Relaxed structures from a DFT study of interstitial H in a stack of amorphous ZrO2 between TiN(001) electrodes

They can include metastable forms and reference structures, such as a clean host or a free molecule. Learned potentials proposed many of the starting structures, and made any amorphous part.

A periodic cell (N65O104Ti65Zr52), relaxed in HSE06:
286
Lattice="10.79 0 0 0 10.79 0 -0.0182 1.309 27.4217" pbc="T T T"
N 10.775 7.504 -0.001
N 4.099 8.338 0.003
N 8.226 9.138 -0.002
N 5.768 0.039 0.12
Ti 7.804 0.425 0.124
Ti 1.298 1.272 0.109
N 3.29 1.698 0.056
Ti 5.264 2.05 0.072
Ti 9.576 2.982 0.051
N 0.804 3.343 0.089
Ti 2.791 3.784 0.053
Ti 7.019 4.604 0.053
Ti 0.373 5.4 0.08
N 2.448 5.814 0.133
Ti 4.539 6.256 0.074
N 6.597 6.649 0.1
Ti 8.639 7.02 0.09
Ti 2.072 7.921 0.117
Ti 6.111 8.737 0.134
Ti 10.428 9.55 0.094
Ti 3.698 10.429 0.063
N 1.617 9.987 0.153
Ti 9.929 0.84 2.075
N 5.356 2.1 2.139
Ti 7.411 2.484 2.108
N 9.505 2.92 2.116
N 2.864 3.756 2.132
Ti 4.928 4.192 2.127
N 7.011 4.579 2.108
Ti 9.076 4.98 2.073
N 0.373 5.414 2.146
N 8.676 7.07 2.124
Ti 4.096 8.311 2.13
Ti 8.261 9.172 2.124
N 10.342 9.57 2.148
N 7.848 0.437 2.155
N 1.213 1.275 2.167
Ti 3.293 1.704 2.183
Ti 0.812 3.331 2.201
Ti 2.461 5.808 2.2
N 4.524 6.251 2.154
Ti 6.594 6.652 2.19
Ti 10.77 7.516 2.161
N 2.032 7.907 2.179
N 6.183 8.742 2.172
Ti 1.6 10.005 2.226
N 3.694 10.405 2.17
Ti 5.785 10.824 2.194
Ti 7.886 0.46 4.212
N 7.43 2.507 4.219
N 4.943 4.173 4.239
Ti 7.038 4.566 4.217
N 9.087 5.005 4.241
Ti 0.336 5.407 4.247
N 6.603 6.661 4.245
Ti 8.663 7.047 4.213
N 8.271 9.148 4.248
N 9.924 0.846 4.262
Ti 1.175 1.275 4.258
N 3.284 1.689 4.279
Ti 5.377 2.082 4.281
Ti 9.49 2.933 4.252
N 0.788 3.35 4.273
Ti 2.872 3.781 4.285
N 2.449 5.837 4.255
Ti 4.542 6.29 4.265
N 10.746 7.489 4.258
Ti 2.077 7.902 4.254
N 4.116 8.323 4.273
Ti 6.161 8.759 4.264
Ti 10.345 9.566 4.273
N 1.622 9.978 4.283
Ti 3.69 10.358 4.308
N 5.782 10.811 4.27
Ti 7.426 2.521 6.315
N 7.019 4.577 6.322
Ti 2.427 5.84 6.325
Ti 6.636 6.664 6.3
Ti 10.721 7.509 6.333
Ti 8.261 9.113 6.345
N 7.858 0.433 6.375
N 1.204 1.267 6.354
Ti 3.269 1.679 6.396
N 5.364 2.095 6.369
N 9.508 2.93 6.364
Ti 0.811 3.349 6.351
N 2.862 3.773 6.36
Ti 4.934 4.156 6.365
Ti 9.09 5.028 6.383
N 0.37 5.417 6.36
N 4.533 6.256 6.362
N 8.68 7.073 6.354
N 2.043 7.913 6.402
Ti 4.146 8.34 6.409
N 6.191 8.742 6.374
N 10.343 9.566 6.385
Ti 1.625 9.983 6.352
N 3.704 10.393 6.371
Ti 5.788 10.831 6.356
Ti 9.945 0.837 6.461
Ti 7.884 0.432 8.445
Ti 1.098 1.274 8.401
N 3.278 1.649 8.436
Ti 5.482 2.054 8.397
N 7.429 2.487 8.428
Ti 9.427 2.928 8.439
Ti 2.869 3.882 8.368
Ti 7.025 4.577 8.397
Ti 0.339 5.487 8.418
Ti 4.531 6.361 8.428
N 6.618 6.677 8.372
Ti 8.623 7.069 8.443
Ti 6.222 8.751 8.448
Ti 10.373 9.488 8.436
Ti 3.7 10.263 8.396
N 0.816 3.387 8.49
N 4.936 4.186 8.5
N 9.074 5.021 8.533
N 2.449 5.842 8.452
N 10.757 7.484 8.46
Ti 2.07 7.873 8.535
N 8.275 9.115 8.461
N 1.614 9.997 8.483
N 5.81 10.812 8.511
N 9.9 0.826 8.627
N 4.148 8.32 8.559
O 2.983 3.578 10.404
O 6.94 4.52 10.384
Zr 3.143 1.484 10.543
O 9.591 2.981 10.465
O 4.6 6.325 10.505
O 8.619 6.961 10.472
O 1.092 1.582 10.572
O 5.194 2.079 10.552
O 2.253 8.005 10.573
O 6.254 8.827 10.598
O 10.143 9.483 10.607
O 3.981 10.374 10.613
O 7.92 10.954 10.687
Zr 4.955 4.374 10.759
Zr 9.967 0.842 10.921
Zr 0.893 3.818 10.896
Zr 8.828 4.99 10.941
Zr 4.259 8.24 11.327
Zr 5.961 11.038 11.281
Zr 8.222 8.68 11.425
Zr 0.825 8.623 11.862
O 1.904 4.887 12.26
O 10.313 4.315 12.504
O 3.19 1.509 12.622
O 0.634 10.509 12.561
O 10.088 7.696 12.671
O 9.557 1.587 12.763
O 5.234 4.238 12.783
O 7.857 4.771 12.819
O 5.488 9.766 12.798
O 4.738 7.165 13.013
O 7.5 7.453 13.001
O 2.721 8.848 12.971
O 6.178 1.348 13.078
O 8.426 9.862 13.248
Zr 8.882 3.268 13.734
Zr 6.315 5.936 13.722
Zr 4.605 2.521 13.834
Zr 2.375 10.806 13.794
Zr 1.155 4.72 14.027
Zr 9.816 11.063 14.378
O 2.996 3.672 14.46
Zr 8.997 7.796 14.467
Zr 6.517 10.427 14.461
O 1.798 6.559 14.607
Zr 3.565 7.652 14.68
O 1.009 0.92 14.865
O 8.094 1.367 14.939
O 10.539 3.293 14.911
O 4.043 11.487 14.874
O 10.482 9.231 14.988
O 4.829 5.962 15.147
O 10.054 6.112 15.342
O 7.894 3.895 15.36
O 7.454 6.567 15.458
O 5.117 8.905 15.494
O 2.471 9.483 15.522
O 7.756 9.112 15.559
O 5.302 3.108 15.655
Zr 3.76 4.568 16.155
O 1.618 4.471 16.3
O 6.108 11.252 16.402
O 10.086 11.396 16.517
Zr 7.133 2.35 16.605
Zr 0.324 2.42 16.718
Zr 0.994 6.406 16.738
O 3.102 6.9 16.697
Zr 0.656 9.906 16.747
Zr 4.017 10.46 16.667
Zr 8.67 5.219 16.773
Zr 6.659 8.131 17.02
O 10.627 8.022 17.265
O 1.837 1.027 17.451
O 9.25 2.97 17.512
O 6.979 4.294 17.688
O 10.386 5.388 17.941
O 3.846 3.846 17.992
O 8.054 6.805 17.987
O 5.103 9.214 18.036
O 5.367 6.685 18.088
O 2.439 9.296 18.072
O 4.274 0.899 18.234
O 7.69 9.29 18.381
O 7.41 1.552 18.563
O 0.928 3.128 18.572
Zr 3.615 7.593 18.642
O 1.852 6.434 18.73
Zr 2.878 2.365 18.833
O 10.685 9.89 18.753
Zr 9.339 8.277 18.96
Zr 6.067 10.88 19.067
Zr 6.358 5.359 19.276
Zr 9.027 2.466 19.654
Zr 0.717 5.121 19.741
Zr 1.63 10.135 19.758
O 7.819 4.047 20.228
O 5.131 1.588 20.425
O 9.946 6.547 20.37
O 2.319 1.123 20.521
O 10.456 1.152 20.546
O 2.325 3.704 20.496
O 3.901 6.777 20.502
O 5.228 4.325 20.597
O 3.549 9.558 20.551
O 7.218 6.585 20.687
O 6.246 9.931 20.764
O 10.276 3.828 20.923
O 9.112 9.076 20.906
O 1.244 8.705 21.006
O 7.962 1.618 21.239
O 1.589 6.02 21.548
Zr 3.511 4.957 21.616
Zr 8.683 5.323 21.66
Zr 1.08 2.402 21.821
Zr 6.231 2.806 21.752
Zr 4.082 11.275 21.834
Zr 6.952 8.4 21.89
Zr 3.149 8.082 22.044
Zr 9.298 10.925 21.982
Zr 10.512 7.771 22.144
O 5.283 7.939 22.576
O 2.701 1.617 22.898
O 8.352 7.08 22.89
O 5.444 1.467 22.956
O 7.536 4.018 22.985
O 10.389 1.719 23.113
O 1.833 3.912 23.099
O 4.549 3.992 23.095
O 10.268 5.679 23.142
O 10.478 9.685 23.081
O 7.79 10.062 23.133
O 3.585 9.771 23.18
O 3.456 6.283 23.261
O 1.446 7.815 23.405
Zr 1.474 5.776 23.888
Zr 3.286 2.773 24.539
Zr 9.119 6.466 24.772
Zr 4.758 5.734 24.901
Zr 0.197 8.873 24.919
Zr 7.289 3.658 25.075
Zr 7.967 10.364 25.148
O 7.998 1.704 25.241
Zr 10.237 2.143 25.155
O 6.915 5.741 25.219
Zr 4.034 9.712 25.163
O 9.346 4.132 25.316
O 1.353 2.572 25.432
O 5.245 3.539 25.437
O 2.881 4.928 25.356
O 8.836 8.458 25.411
O 0.334 6.697 25.462
O 4.473 7.608 25.467
O 6.077 10.018 25.496
O 10.163 10.865 25.459
O 3.71 11.761 25.461
O 2.088 9.286 25.565
N 7.386 3.798 27.345
N 9.058 6.31 27.302
N 9.942 2.153 27.369
N 4.89 5.511 27.354

A periodic cell (HN65O104Ti65Zr52, net moment 0.8 μB), relaxed in HSE06:
287
Lattice="10.79 0 0 0 10.79 0 -0.0182 1.309 27.4217" pbc="T T T"
N 4.088 8.339 -0.001
N 5.754 0.036 0.124
Ti 7.798 0.417 0.124
Ti 1.276 1.272 0.109
N 3.271 1.697 0.059
Ti 5.252 2.04 0.088
Ti 9.554 2.976 0.052
N 0.782 3.346 0.086
Ti 2.766 3.795 0.062
Ti 7.001 4.594 0.059
Ti 0.346 5.397 0.089
N 2.426 5.818 0.128
Ti 4.529 6.26 0.061
N 6.582 6.645 0.096
Ti 8.62 7.018 0.089
Ti 2.059 7.923 0.132
Ti 6.102 8.744 0.132
Ti 10.403 9.554 0.098
Ti 3.682 10.425 0.054
N 1.602 9.992 0.154
Ti 9.915 0.83 2.071
N 5.341 2.098 2.147
Ti 7.397 2.483 2.113
N 9.49 2.917 2.116
N 2.847 3.756 2.135
Ti 4.912 4.19 2.131
N 6.994 4.577 2.111
Ti 9.057 4.982 2.066
N 0.356 5.413 2.145
N 8.66 7.069 2.122
Ti 10.753 7.522 2.146
Ti 4.08 8.312 2.13
Ti 8.252 9.167 2.124
N 7.833 0.434 2.155
N 1.197 1.274 2.167
Ti 3.278 1.701 2.186
Ti 0.794 3.33 2.201
Ti 2.447 5.81 2.2
N 4.51 6.251 2.151
Ti 6.578 6.649 2.186
N 2.018 7.908 2.181
N 6.17 8.74 2.169
N 10.329 9.569 2.154
Ti 1.586 10.006 2.225
N 3.68 10.404 2.171
Ti 5.769 10.821 2.197
Ti 7.875 0.459 4.215
N 7.418 2.505 4.221
Ti 9.48 2.932 4.249
N 4.931 4.173 4.241
Ti 7.027 4.564 4.22
N 9.074 5.003 4.239
Ti 0.322 5.406 4.246
N 6.591 6.66 4.244
Ti 8.651 7.045 4.209
Ti 2.063 7.898 4.246
N 8.259 9.146 4.248
N 9.912 0.845 4.261
Ti 1.162 1.276 4.259
N 3.272 1.687 4.281
Ti 5.362 2.078 4.278
N 0.776 3.349 4.274
Ti 2.858 3.783 4.283
N 2.437 5.836 4.256
Ti 4.531 6.291 4.269
N 10.734 7.488 4.258
N 4.104 8.322 4.273
Ti 6.152 8.759 4.26
Ti 10.333 9.563 4.273
N 1.609 9.977 4.284
Ti 3.679 10.353 4.316
N 5.771 10.81 4.271
Ti 7.418 2.522 6.315
N 7.01 4.577 6.324
Ti 2.418 5.841 6.326
Ti 6.626 6.662 6.303
Ti 10.714 7.511 6.341
Ti 8.255 9.11 6.345
N 7.849 0.431 6.375
N 1.195 1.266 6.357
Ti 3.259 1.676 6.398
N 5.355 2.092 6.373
N 9.499 2.929 6.365
Ti 0.801 3.349 6.351
N 2.852 3.772 6.362
Ti 4.925 4.153 6.364
Ti 9.079 5.031 6.383
N 0.361 5.416 6.359
N 4.524 6.254 6.365
N 8.671 7.071 6.355
N 2.034 7.911 6.404
Ti 4.133 8.337 6.406
N 6.181 8.74 6.377
N 10.334 9.565 6.386
Ti 1.617 9.977 6.355
N 3.695 10.391 6.375
Ti 5.78 10.828 6.359
Ti 9.936 0.831 6.461
Ti 7.877 0.433 8.447
Ti 1.093 1.276 8.403
N 3.27 1.645 8.443
Ti 5.472 2.053 8.404
N 7.421 2.487 8.427
Ti 9.421 2.931 8.443
Ti 2.864 3.875 8.373
Ti 7.02 4.575 8.402
Ti 0.333 5.485 8.418
Ti 4.523 6.357 8.432
N 6.611 6.675 8.375
Ti 10.371 9.486 8.442
Ti 3.694 10.261 8.398
N 0.81 3.385 8.488
N 4.929 4.183 8.503
N 9.068 5.019 8.532
N 2.442 5.838 8.454
Ti 8.615 7.065 8.45
N 10.753 7.482 8.463
Ti 6.219 8.749 8.459
N 8.269 9.113 8.46
N 1.607 9.994 8.484
N 5.804 10.809 8.51
N 9.894 0.828 8.624
Ti 2.062 7.87 8.555
N 4.141 8.317 8.551
O 2.981 3.57 10.403
O 6.934 4.524 10.389
O 5.188 2.075 10.543
O 9.584 2.988 10.465
O 4.592 6.32 10.506
O 8.619 6.953 10.47
Zr 3.139 1.476 10.559
O 1.088 1.579 10.574
O 2.25 8.011 10.577
O 6.257 8.817 10.59
O 10.159 9.496 10.624
O 3.979 10.368 10.613
O 7.919 10.962 10.672
Zr 4.951 4.368 10.775
Zr 9.954 0.847 10.914
Zr 0.898 3.825 10.908
Zr 8.822 4.987 10.962
Zr 5.963 11.034 11.28
Zr 4.274 8.232 11.352
Zr 8.23 8.669 11.446
Zr 0.839 8.626 11.888
O 1.925 4.894 12.255
O 10.334 4.318 12.509
O 3.206 1.487 12.634
O 0.674 10.506 12.613
O 10.085 7.692 12.654
O 9.595 1.585 12.761
O 5.25 4.203 12.782
O 7.872 4.741 12.839
O 5.5 9.735 12.785
O 4.764 7.131 13.024
O 7.514 7.433 13.001
O 2.756 8.821 12.971
O 6.18 1.326 13.057
O 8.435 9.87 13.235
Zr 6.323 5.902 13.744
Zr 8.943 3.259 13.756
Zr 2.43 10.761 13.813
Zr 4.613 2.507 13.857
Zr 1.2 4.708 14.04
Zr 6.537 10.414 14.447
Zr 9.862 11.059 14.383
O 3.011 3.649 14.453
Zr 9.011 7.777 14.467
O 1.784 6.591 14.593
Zr 3.589 7.585 14.696
O 8.093 1.345 14.907
O 10.625 3.225 14.898
O 4.134 11.415 14.852
O 1.122 0.858 14.987
O 10.498 9.224 14.951
O 4.801 5.846 15.141
O 10.055 6.087 15.335
O 7.964 3.858 15.391
O 7.448 6.531 15.45
O 5.148 8.847 15.5
O 7.777 9.086 15.536
O 2.514 9.441 15.534
O 5.339 3.048 15.689
O 1.617 4.543 16.277
Zr 3.758 4.467 16.26
O 6.157 11.194 16.425
O 10.083 11.402 16.474
Zr 7.174 2.304 16.587
Zr 0.505 2.391 16.742
Zr 1.019 6.445 16.724
O 3.142 6.859 16.705
Zr 0.656 9.917 16.748
Zr 4.065 10.396 16.659
H 2.823 2.628 16.83
Zr 8.712 5.214 16.787
Zr 6.69 8.112 17.017
O 10.62 8.029 17.216
O 9.388 2.952 17.564
O 7.034 4.247 17.7
O 1.634 11.606 17.756
O 10.417 5.416 17.95
O 8.117 6.834 17.923
O 5.127 9.196 18.043
O 5.428 6.693 18.114
O 2.491 9.232 18.068
O 4.273 0.904 18.191
O 4.152 4.095 18.226
O 7.714 9.301 18.355
O 7.447 1.542 18.543
O 1.079 3.215 18.556
Zr 3.639 7.563 18.632
O 1.856 6.462 18.73
Zr 3.018 2.479 18.796
O 10.683 9.833 18.763
Zr 9.352 8.27 18.919
Zr 6.098 10.857 19.035
Zr 6.194 5.191 19.24
Zr 9.071 2.453 19.602
Zr 1.671 10.255 19.646
Zr 0.74 5.137 19.722
O 7.773 3.97 20.233
O 5.196 1.534 20.402
O 9.932 6.555 20.365
O 2.378 1.215 20.5
O 10.509 1.153 20.521
O 2.343 3.785 20.526
O 3.89 6.778 20.524
O 3.546 9.636 20.567
O 7.151 6.485 20.662
O 6.314 9.874 20.699
O 5.222 4.255 20.77
O 10.267 3.835 20.875
O 9.138 9.045 20.9
O 1.24 8.79 20.986
O 8.005 1.549 21.212
Zr 8.626 5.312 21.615
O 1.54 6.116 21.571
Zr 6.348 2.719 21.703
Zr 3.504 4.999 21.69
Zr 1.088 2.43 21.779
Zr 6.934 8.349 21.841
Zr 4.046 11.325 21.828
Zr 9.327 10.881 21.949
Zr 10.573 7.769 22.049
Zr 3.111 8.137 22.023
O 5.257 7.975 22.552
O 2.685 1.667 22.905
O 8.336 7.074 22.875
O 5.419 1.542 22.958
O 7.548 3.999 22.984
O 10.408 1.706 23.095
O 1.81 3.96 23.092
O 10.24 5.714 23.143
O 10.428 9.628 23.111
O 7.784 10.074 23.104
O 3.56 9.812 23.182
O 4.475 4.158 23.29
O 3.396 6.373 23.293
O 1.385 7.851 23.429
Zr 1.437 5.798 23.898
Zr 3.256 2.799 24.57
Zr 9.03 6.404 24.789
Zr 4.709 5.708 24.9
Zr 0.212 8.895 24.957
Zr 10.219 2.137 25.128
Zr 7.244 3.621 25.066
Zr 7.956 10.345 25.105
O 7.991 1.69 25.221
O 6.923 5.724 25.209
Zr 4.037 9.709 25.155
O 9.31 4.142 25.302
O 1.324 2.582 25.431
O 2.832 4.95 25.387
O 0.253 6.719 25.438
O 8.821 8.426 25.374
O 10.155 10.855 25.444
O 5.228 3.517 25.48
O 4.459 7.622 25.467
O 6.069 10.026 25.485
O 3.697 11.763 25.466
O 2.064 9.319 25.561
N 7.37 3.788 27.342
N 9.032 6.303 27.294
N 9.924 2.153 27.358
N 4.872 5.512 27.356
N 10.741 8.812 27.402
N 8.197 10.441 27.408

A periodic cell (N65O104Ti65Zr52), relaxed in HSE06:
286
Lattice="10.79 0 0 0 10.79 0 -0.0182 1.309 27.4217" pbc="T T T"
N 4.101 8.377 0.014
N 5.762 0.051 0.109
Ti 7.792 0.433 0.117
Ti 1.301 1.271 0.119
N 3.273 1.717 0.058
Ti 5.251 2.034 0.091
Ti 9.571 3.009 0.06
N 0.786 3.36 0.074
Ti 2.744 3.805 0.065
Ti 7.014 4.619 0.06
Ti 0.367 5.437 0.094
N 2.436 5.842 0.123
Ti 4.522 6.32 0.111
N 6.591 6.664 0.099
Ti 8.637 7.007 0.092
Ti 6.124 8.779 0.148
Ti 10.407 9.541 0.121
Ti 3.696 10.442 0.085
Ti 2.068 7.959 0.163
N 1.612 10.009 0.161
Ti 9.045 4.997 2.024
Ti 9.917 0.83 2.07
N 5.347 2.116 2.138
Ti 7.408 2.49 2.089
N 9.494 2.928 2.119
N 2.85 3.772 2.132
Ti 4.928 4.228 2.091
N 7.003 4.593 2.122
N 0.359 5.425 2.144
N 8.668 7.089 2.133
Ti 10.759 7.549 2.129
Ti 4.089 8.313 2.123
Ti 8.262 9.188 2.113
N 7.838 0.448 2.164
N 1.201 1.29 2.17
Ti 3.281 1.73 2.18
Ti 0.79 3.329 2.199
Ti 2.462 5.819 2.208
N 4.515 6.273 2.172
Ti 6.581 6.669 2.195
N 2.025 7.925 2.198
N 6.177 8.756 2.18
N 10.334 9.583 2.173
Ti 1.584 10.035 2.235
N 3.688 10.424 2.178
Ti 5.784 10.833 2.203
Ti 7.867 0.483 4.233
N 7.419 2.519 4.213
Ti 9.48 2.959 4.249
N 4.931 4.189 4.232
Ti 7.026 4.567 4.242
N 9.074 5.015 4.231
Ti 0.326 5.427 4.245
N 6.594 6.675 4.246
Ti 8.668 7.047 4.229
N 8.261 9.161 4.247
N 9.915 0.862 4.262
Ti 1.169 1.289 4.251
N 3.269 1.702 4.28
Ti 5.362 2.086 4.261
N 0.778 3.364 4.274
Ti 2.858 3.8 4.283
N 2.437 5.85 4.255
Ti 4.525 6.305 4.26
N 10.736 7.501 4.261
Ti 2.054 7.909 4.262
N 4.107 8.335 4.275
Ti 6.161 8.786 4.266
Ti 10.323 9.567 4.272
N 1.609 9.99 4.291
Ti 3.689 10.369 4.314
N 5.773 10.825 4.273
Ti 7.419 2.547 6.315
N 7.009 4.591 6.322
Ti 2.419 5.848 6.318
Ti 6.622 6.663 6.3
N 8.669 7.085 6.348
Ti 5.772 10.844 6.349
N 7.847 0.444 6.374
N 1.192 1.279 6.356
Ti 3.249 1.686 6.399
N 5.354 2.106 6.366
N 9.496 2.941 6.363
Ti 0.794 3.353 6.352
N 2.849 3.781 6.361
Ti 4.926 4.167 6.368
Ti 9.074 5.054 6.397
N 0.358 5.428 6.358
N 4.52 6.265 6.364
Ti 10.713 7.533 6.358
N 2.031 7.924 6.406
Ti 4.136 8.354 6.42
N 6.18 8.754 6.377
Ti 8.247 9.108 6.359
N 10.33 9.575 6.38
Ti 1.616 10.001 6.355
N 3.693 10.405 6.372
Ti 9.943 0.835 6.463
Ti 7.855 0.447 8.43
Ti 1.091 1.278 8.407
N 3.269 1.66 8.435
Ti 5.471 2.063 8.4
N 7.416 2.497 8.432
Ti 9.412 2.95 8.434
Ti 2.857 3.898 8.369
Ti 7.01 4.574 8.389
Ti 0.335 5.5 8.42
Ti 4.518 6.372 8.432
N 6.603 6.691 8.374
Ti 8.617 7.068 8.431
Ti 6.217 8.754 8.448
Ti 10.359 9.495 8.438
Ti 3.698 10.27 8.397
N 0.805 3.392 8.489
N 4.923 4.194 8.501
N 9.064 5.024 8.543
N 2.439 5.85 8.451
N 10.748 7.49 8.474
Ti 2.056 7.882 8.532
N 8.265 9.13 8.471
N 1.602 10.009 8.487
N 5.797 10.819 8.508
N 9.883 0.839 8.619
N 4.14 8.326 8.571
O 2.971 3.578 10.402
O 6.932 4.529 10.387
Zr 3.13 1.483 10.54
O 5.184 2.083 10.55
O 9.578 2.99 10.465
O 4.584 6.32 10.503
O 8.611 6.969 10.477
O 1.08 1.579 10.579
O 2.244 8.004 10.575
O 6.243 8.832 10.598
O 10.135 9.497 10.625
O 3.972 10.374 10.62
O 7.902 10.96 10.689
Zr 4.951 4.368 10.754
Zr 9.936 0.861 10.879
Zr 0.885 3.815 10.9
Zr 8.822 5.002 10.935
Zr 4.248 8.231 11.31
Zr 5.949 11.04 11.281
Zr 8.211 8.685 11.412
Zr 0.819 8.627 11.86
O 1.905 4.867 12.274
O 10.312 4.304 12.516
O 3.201 1.493 12.628
O 0.652 10.495 12.608
O 10.109 7.669 12.67
O 9.56 1.572 12.754
O 5.232 4.23 12.781
O 7.857 4.754 12.823
O 5.51 9.767 12.81
O 4.75 7.155 13
O 7.51 7.443 12.998
O 2.741 8.83 12.966
O 6.19 1.353 13.073
O 8.441 9.849 13.249
Zr 8.885 3.245 13.722
Zr 6.32 5.924 13.706
Zr 4.617 2.51 13.835
Zr 2.405 10.779 13.794
Zr 1.146 4.698 14.033
Zr 9.843 11.046 14.358
O 3.003 3.652 14.467
Zr 9.012 7.775 14.452
Zr 6.551 10.423 14.453
O 1.813 6.536 14.613
Zr 3.58 7.624 14.664
O 1.05 0.851 14.933
O 8.092 1.331 14.931
O 10.552 3.228 14.903
O 4.067 11.468 14.883
O 10.489 9.207 14.976
O 4.847 5.94 15.136
O 10.076 6.071 15.332
O 7.919 3.86 15.367
O 7.476 6.541 15.461
O 5.135 8.865 15.503
O 7.767 9.082 15.545
O 2.502 9.444 15.516
O 5.324 3.09 15.655
Zr 3.763 4.555 16.147
O 1.612 4.445 16.299
O 6.124 11.222 16.421
O 10.071 11.363 16.507
Zr 7.146 2.32 16.606
Zr 0.312 2.384 16.731
Zr 1.007 6.377 16.732
O 3.121 6.834 16.695
Zr 0.673 9.9 16.714
Zr 4.055 10.409 16.657
Zr 8.677 5.199 16.762
Zr 6.681 8.106 17.005
O 10.644 8.004 17.247
O 1.789 0.966 17.539
O 9.264 2.929 17.523
O 7.013 4.263 17.701
O 10.387 5.368 17.944
O 3.846 3.81 17.973
O 8.059 6.773 18.006
O 2.5 9.244 18.046
O 5.138 9.173 18.048
O 5.392 6.641 18.08
O 4.244 11.637 18.244
O 7.743 9.282 18.328
O 7.404 1.533 18.578
O 0.939 3.127 18.573
Zr 3.641 7.533 18.62
O 1.866 6.389 18.735
O 10.74 9.871 18.744
Zr 2.883 2.352 18.84
Zr 9.36 8.284 18.919
Zr 6.069 10.853 19.076
Zr 6.422 5.355 19.278
Zr 9.004 2.43 19.68
Zr 0.711 5.076 19.718
Zr 1.712 10.151 19.675
O 7.837 4.026 20.263
O 5.12 1.554 20.437
O 9.982 6.545 20.377
O 2.306 1.127 20.525
O 2.317 3.705 20.494
O 3.921 6.781 20.502
O 10.444 1.146 20.551
O 5.243 4.336 20.552
O 3.592 9.592 20.594
O 7.266 6.549 20.747
O 6.388 9.852 20.704
O 1.305 8.674 20.925
O 9.207 9.038 20.895
O 10.279 3.822 20.961
O 7.972 1.574 21.265
Zr 3.534 4.93 21.593
O 1.573 6.048 21.574
Zr 8.668 5.275 21.74
Zr 1.056 2.382 21.825
Zr 6.171 2.774 21.767
Zr 7.024 8.378 21.917
Zr 4.034 11.277 21.882
Zr 10.685 7.736 21.979
Zr 9.307 10.905 22.001
Zr 3.261 8.062 22.078
O 5.313 7.959 22.563
O 2.628 1.567 22.934
O 4.484 3.725 22.902
O 5.483 1.35 22.955
O 7.513 4.026 22.998
O 8.409 7.088 22.961
O 10.388 1.633 23.12
O 1.793 3.898 23.098
O 10.437 9.494 23.121
O 7.816 10.044 23.132
O 10.283 5.738 23.172
O 3.586 9.757 23.213
O 3.519 6.209 23.263
O 1.458 7.803 23.426
Zr 1.493 5.757 23.882
Zr 3.257 2.778 24.535
Zr 9.01 6.354 24.918
Zr 0.295 8.936 25.012
Zr 7.239 3.595 25.12
Zr 4.755 5.803 25.118
O 8.005 1.683 25.225
Zr 10.226 2.138 25.186
O 6.951 5.748 25.228
Zr 4.081 9.774 25.195
Zr 7.991 10.335 25.168
O 9.32 4.156 25.288
O 1.331 2.58 25.429
O 5.21 3.554 25.378
O 2.852 4.936 25.36
O 0.254 6.77 25.394
O 8.866 8.41 25.358
O 10.188 10.842 25.435
O 4.449 7.693 25.455
O 6.095 10.038 25.488
O 3.709 11.801 25.464
O 2.088 9.383 25.563
N 7.367 3.809 27.328
N 4.87 5.54 27.329
N 9.048 6.311 27.265
N 9.931 2.166 27.364
N 10.762 8.822 27.384
N 8.217 10.447 27.412
